Relaxed point defects in AlP (F-43m)

Each is one defect in a periodic cell, named by the atoms that it adds and removes. Nearby atoms may have rearranged, and its site needn't be the most stable one. Unless it was free, the lattice is the bulk crystal's, which may come from another functional.

V in place of one Al atom (Al26P27V, charge +2), relaxed in r2SCAN:
54
Lattice="-8.2192 0 8.2192 0 8.2192 8.2192 -8.2192 8.2192 0" pbc="T T T"
Al -5.446 5.451 0.047
Al -2.761 2.765 0.058
Al -5.477 2.753 2.743
Al -2.747 5.48 2.748
Al -2.769 0.056 2.769
Al -0.054 2.766 2.762
Al -8.177 5.451 2.774
Al -5.453 8.175 2.765
P -4.11 4.115 4.11
P -6.853 6.858 4.12
P -9.584 9.588 4.126
Al -5.449 0.057 5.45
Al -0.045 5.451 5.447
Al -8.165 2.763 5.46
Al -2.74 2.753 5.476
Al -10.946 5.487 5.492
Al -5.474 5.481 5.471
Al -8.216 8.219 5.498
Al -2.764 8.173 5.455
Al -5.487 10.951 5.489
P -6.85 9.594 6.849
P -6.851 4.13 6.852
P -9.588 6.857 6.851
P -4.124 6.857 6.853
P -12.31 9.589 6.851
P -9.581 12.322 6.857
Al -5.456 2.765 8.162
Al -8.218 5.499 8.219
Al -2.772 5.451 8.17
Al -10.94 8.22 8.222
Al -5.498 8.22 8.218
Al -8.217 10.943 8.221
V -8.212 16.397 8.225
P -15.123 9.557 9.531
P -9.585 4.132 9.587
P -12.316 6.857 9.585
P -6.851 6.856 9.588
P -9.588 9.595 9.588
P -4.127 9.589 9.586
P -12.335 12.324 9.599
P -6.856 12.325 9.585
P -9.581 15.096 9.573
Al -5.49 5.489 10.946
Al -8.22 8.221 10.941
Al -10.951 10.95 10.952
P -9.584 6.857 12.316
P -12.328 9.606 12.331
P -6.852 9.59 12.313
P -15.057 12.325 12.322
P -9.6 12.322 12.337
P -12.328 15.058 12.33
P -9.526 9.544 15.137
P -12.32 12.324 15.059
P -15.08 15.096 15.08

V in place of one Al atom (Al26P27V, atomic moments summing to 1.8 μB), relaxed in r2SCAN:
54
Lattice="-8.2192 0 8.2192 0 8.2192 8.2192 -8.2192 8.2192 0" pbc="T T T"
Al -2.735 2.741 0.008
Al -5.464 5.467 0.007
Al -2.75 0.014 2.749
Al -5.478 2.745 2.742
Al -0.006 2.743 2.738
Al -8.215 5.468 2.755
P -4.11 4.119 4.11
P -6.849 6.857 4.109
P -9.589 9.597 4.112
Al -5.468 0.014 5.47
Al -8.215 2.741 5.484
Al -2.74 2.745 5.477
Al -10.953 5.477 5.485
Al -5.479 5.486 5.478
Al -0.005 5.468 5.466
Al -8.219 8.221 5.479
Al -5.478 10.956 5.481
P -6.848 4.121 6.846
P -4.112 6.858 6.846
P -12.324 9.597 6.848
P -6.85 9.592 6.85
P -9.589 12.331 6.849
P -9.588 6.856 6.851
Al -5.48 2.744 8.211
Al -8.219 5.482 8.219
Al -2.755 5.469 8.21
Al -10.958 8.222 8.22
Al -5.479 8.221 8.22
Al -8.218 10.959 8.219
V -8.213 16.392 8.225
P -9.59 4.122 9.591
P -12.327 6.857 9.59
P -6.851 6.856 9.589
P -15.065 9.601 9.589
P -9.587 9.593 9.588
P -4.114 9.597 9.589
P -12.332 12.325 9.593
P -6.85 12.331 9.59
P -9.617 15.047 9.614
Al -10.96 5.486 10.961
Al -5.483 5.478 10.954
Al -13.694 8.225 10.962
Al -8.218 8.222 10.961
Al -10.958 10.954 10.961
P -9.589 6.856 12.328
P -12.328 9.595 12.331
P -6.849 9.598 12.327
P -15.065 12.325 12.324
P -9.592 12.323 12.334
P -12.328 15.062 12.33
Al -10.958 8.225 13.698
P -15.041 15.048 15.044
P -9.587 9.596 15.074
P -12.323 12.324 15.067

V in place of one Al atom (Al26P27V, charge -2, atomic moments summing to 2.5 μB), relaxed in r2SCAN:
54
Lattice="-8.2192 0 8.2192 0 8.2192 8.2192 -8.2192 8.2192 0" pbc="T T T"
P -4.109 4.116 4.11
P -6.849 6.849 4.109
P -9.589 9.602 4.102
Al -5.474 5.493 5.488
Al -8.217 8.223 5.47
Al -10.961 10.95 5.485
P -6.844 4.12 6.843
P -9.592 6.857 6.848
P -12.35 9.597 6.849
P -6.84 9.596 6.848
P -9.592 12.33 6.844
P -4.091 6.852 6.854
Al -10.929 2.74 8.191
Al -8.218 5.475 8.22
Al -10.977 8.221 8.219
Al -5.457 8.223 8.22
V -0.012 8.219 8.212
Al -8.219 10.966 8.22
Al -10.935 13.705 8.243
Al -13.727 10.953 8.252
P -9.591 4.122 9.597
P -12.345 6.853 9.587
P -6.843 6.859 9.589
P -15.053 9.613 9.621
P -9.597 9.595 9.59
P -4.086 9.599 9.592
P -12.334 12.327 9.584
P -6.845 12.33 9.595
P -9.588 15.028 9.61
Al -13.725 8.24 10.943
Al -16.409 10.955 10.94
Al -10.933 16.407 10.946
Al -10.961 5.493 10.953
Al -8.22 8.223 10.969
Al -5.475 10.949 10.955
Al -10.972 10.96 10.976
Al -13.694 13.684 10.962
Al -8.235 13.703 10.95
P -9.587 6.85 12.329
P -12.328 9.573 12.331
P -6.848 9.601 12.338
P -15.07 12.329 12.325
P -9.586 12.328 12.33
P -12.328 15.073 12.331
Al -10.928 8.238 13.715
Al -13.681 10.962 13.685
Al -8.25 10.958 13.716
Al -16.422 13.705 13.708
Al -10.961 13.68 13.698
Al -13.723 16.406 13.714
P -9.616 9.628 15.03
P -12.324 12.328 15.076
P -15.067 15.027 15.053
Al -13.719 13.705 16.418

V in place of one Al atom (Al26P27V, charge -4, atomic moments summing to 2.6 μB), relaxed in r2SCAN:
54
Lattice="-8.2192 0 8.2192 0 8.2192 8.2192 -8.2192 8.2192 0" pbc="T T T"
P -4.108 4.122 4.108
P -6.84 6.848 4.095
P -9.588 9.597 4.106
Al -5.49 5.479 5.491
Al -8.205 8.21 5.465
Al -10.957 10.951 5.482
P -4.096 6.849 6.843
P -9.587 6.865 6.849
P -12.334 9.594 6.85
P -6.845 9.605 6.843
P -9.595 12.337 6.843
P -6.851 4.113 6.85
V -8.217 0.022 8.22
Al -8.22 5.475 8.22
Al -10.97 8.21 8.231
Al -5.467 8.214 8.207
Al -8.219 10.97 8.221
Al -10.939 13.704 8.245
Al -13.722 10.936 8.251
P -9.588 4.11 9.589
P -12.343 6.85 9.598
P -6.851 6.867 9.585
P -15.035 9.617 9.623
P -9.594 9.603 9.596
P -4.103 9.596 9.59
P -12.338 12.337 9.588
P -6.842 12.338 9.595
P -9.598 15.04 9.597
Al -10.944 5.48 10.948
Al -13.717 8.251 10.941
Al -16.405 10.936 10.937
Al -8.245 13.706 10.941
Al -10.932 16.406 10.936
Al -8.231 8.209 10.974
Al -10.969 10.961 10.975
Al -5.482 10.951 10.958
Al -13.701 13.694 10.96
P -9.598 6.851 12.345
P -12.327 9.586 12.329
P -6.851 9.595 12.333
P -15.07 12.337 12.32
P -9.585 12.337 12.339
P -12.329 15.079 12.328
Al -10.938 8.253 13.722
Al -8.252 10.935 13.724
Al -13.684 10.96 13.686
Al -16.412 13.706 13.717
Al -10.958 13.691 13.699
Al -13.725 16.405 13.723
P -9.619 9.617 15.036
P -12.32 12.335 15.072
P -15.058 15.038 15.061
Al -10.933 10.934 16.404
Al -13.716 13.705 16.413

V in place of one Al atom (Al26P27V, charge -3, atomic moments summing to 2.7 μB), relaxed in r2SCAN:
54
Lattice="-8.2192 0 8.2192 0 8.2192 8.2192 -8.2192 8.2192 0" pbc="T T T"
V -8.216 8.219 0.002
P -4.11 4.121 4.109
P -6.846 6.851 4.099
P -9.596 9.598 4.105
Al -5.488 5.485 5.489
Al -8.216 8.218 5.466
Al -10.955 10.963 5.484
P -6.847 4.105 6.848
P -9.59 6.853 6.846
P -4.103 6.852 6.847
P -12.334 9.598 6.842
P -6.846 9.601 6.847
P -9.594 12.345 6.845
Al -8.22 5.47 8.218
Al -10.972 8.218 8.221
Al -5.466 8.219 8.218
Al -8.219 10.98 8.219
Al -10.947 13.713 8.247
Al -13.72 10.932 8.251
P -9.591 4.105 9.59
P -12.336 6.852 9.592
P -6.851 6.854 9.589
P -15.039 9.608 9.619
P -9.592 9.6 9.592
P -4.105 9.598 9.596
P -12.337 12.33 9.585
P -6.846 12.346 9.592
P -9.61 15.042 9.608
Al -13.714 8.252 10.939
Al -16.407 10.933 10.937
Al -8.248 13.713 10.945
Al -10.942 16.408 10.942
Al -10.949 5.485 10.951
Al -8.222 8.218 10.974
Al -10.973 10.963 10.976
Al -5.483 10.963 10.954
Al -13.694 13.691 10.965
P -9.592 6.851 12.339
P -12.326 9.58 12.33
P -6.842 9.598 12.333
P -15.071 12.329 12.322
P -9.583 12.327 12.337
P -12.329 15.076 12.328
Al -10.938 8.254 13.723
Al -8.252 10.93 13.724
Al -13.679 10.962 13.687
Al -16.409 13.713 13.714
Al -10.964 13.687 13.693
Al -13.716 16.408 13.717
P -9.614 9.607 15.042
P -12.318 12.328 15.075
P -15.045 15.04 15.052
Al -10.934 10.93 16.406
Al -13.709 13.711 16.412

V in place of one Al atom (Al26P27V, charge -1, atomic moments summing to 2.3 μB), relaxed in r2SCAN:
54
Lattice="-8.2192 0 8.2192 0 8.2192 8.2192 -8.2192 8.2192 0" pbc="T T T"
Al -8.233 5.493 2.739
Al -5.474 8.22 2.75
P -4.108 4.112 4.11
P -6.844 6.845 4.118
P -9.593 9.591 4.114
Al -5.484 5.47 5.491
Al -8.214 8.219 5.478
Al -10.954 10.962 5.486
P -4.108 6.846 6.848
P -12.328 9.59 6.845
P -9.588 12.347 6.847
P -6.851 4.092 6.852
P -9.588 6.853 6.853
P -6.849 9.598 6.854
V -8.24 0.069 8.202
Al -8.219 5.467 8.219
Al -10.965 8.219 8.225
Al -5.472 8.218 8.217
Al -13.697 10.943 8.241
Al -8.217 10.978 8.221
Al -10.949 13.713 8.241
P -9.585 4.093 9.588
P -12.326 6.846 9.594
P -6.849 6.85 9.587
P -15.019 9.591 9.64
P -9.586 9.598 9.587
P -4.107 9.589 9.594
P -12.328 12.329 9.591
P -6.846 12.344 9.595
P -9.582 15.06 9.599
Al -10.95 5.471 10.95
Al -8.221 8.218 10.962
Al -16.415 10.942 10.962
Al -10.963 10.957 10.969
Al -5.48 10.959 10.955
Al -13.695 13.693 10.962
Al -10.946 16.417 10.951
P -9.589 6.844 12.324
P -12.329 9.586 12.328
P -6.844 9.591 12.326
P -15.065 12.329 12.328
P -9.59 12.334 12.329
P -12.327 15.072 12.33
Al -10.967 8.219 13.685
Al -13.689 10.957 13.694
Al -8.237 10.951 13.688
Al -16.414 13.714 13.705
Al -10.959 13.692 13.699
Al -13.71 16.418 13.709
P -9.661 9.625 14.994
P -12.331 12.335 15.068
P -15.064 15.063 15.073
Al -10.967 10.953 16.42
Al -13.705 13.714 16.425

V in place of one Al atom (Al26P27V, charge +1, atomic moments summing to 1 μB), relaxed in r2SCAN:
54
Lattice="-8.2192 0 8.2192 0 8.2192 8.2192 -8.2192 8.2192 0" pbc="T T T"
Al -2.738 2.754 0.038
Al -5.444 5.451 0.034
Al -5.481 2.749 2.747
Al -0.024 2.746 2.743
Al -2.74 5.487 2.75
Al -2.761 0.041 2.763
Al -8.2 5.469 2.751
Al -5.465 8.2 2.758
P -4.109 4.117 4.109
P -6.859 6.859 4.112
P -9.582 9.594 4.119
Al -5.459 0.039 5.457
Al -8.195 2.744 5.479
Al -2.737 2.748 5.474
Al -10.951 5.48 5.49
Al -5.479 5.486 5.468
Al -0.02 5.47 5.467
Al -8.218 8.222 5.492
Al -2.749 8.2 5.466
Al -5.478 10.953 5.487
P -6.854 4.132 6.841
P -4.121 6.858 6.845
P -12.318 9.596 6.849
P -9.583 12.326 6.849
P -9.589 6.854 6.85
P -6.848 9.594 6.852
Al -5.478 2.757 8.181
Al -8.219 5.491 8.22
Al -2.773 5.452 8.183
Al -10.951 8.22 8.219
Al -5.486 8.221 8.219
Al -8.219 10.95 8.22
V -8.212 16.384 8.225
P -15.078 9.569 9.548
P -9.585 4.131 9.598
P -12.319 6.859 9.593
P -6.848 6.855 9.587
P -9.59 9.593 9.587
P -4.121 9.598 9.59
P -12.34 12.322 9.591
P -6.854 12.326 9.589
P -9.629 15.078 9.572
Al -8.219 8.22 10.947
Al -5.488 5.481 10.95
Al -10.956 10.955 10.952
P -9.581 6.859 12.325
P -12.325 9.603 12.329
P -6.856 9.593 12.32
P -15.062 12.324 12.328
P -9.594 12.325 12.332
P -12.328 15.058 12.33
P -9.573 9.561 15.118
P -12.315 12.319 15.067
P -15.032 15.074 15.084
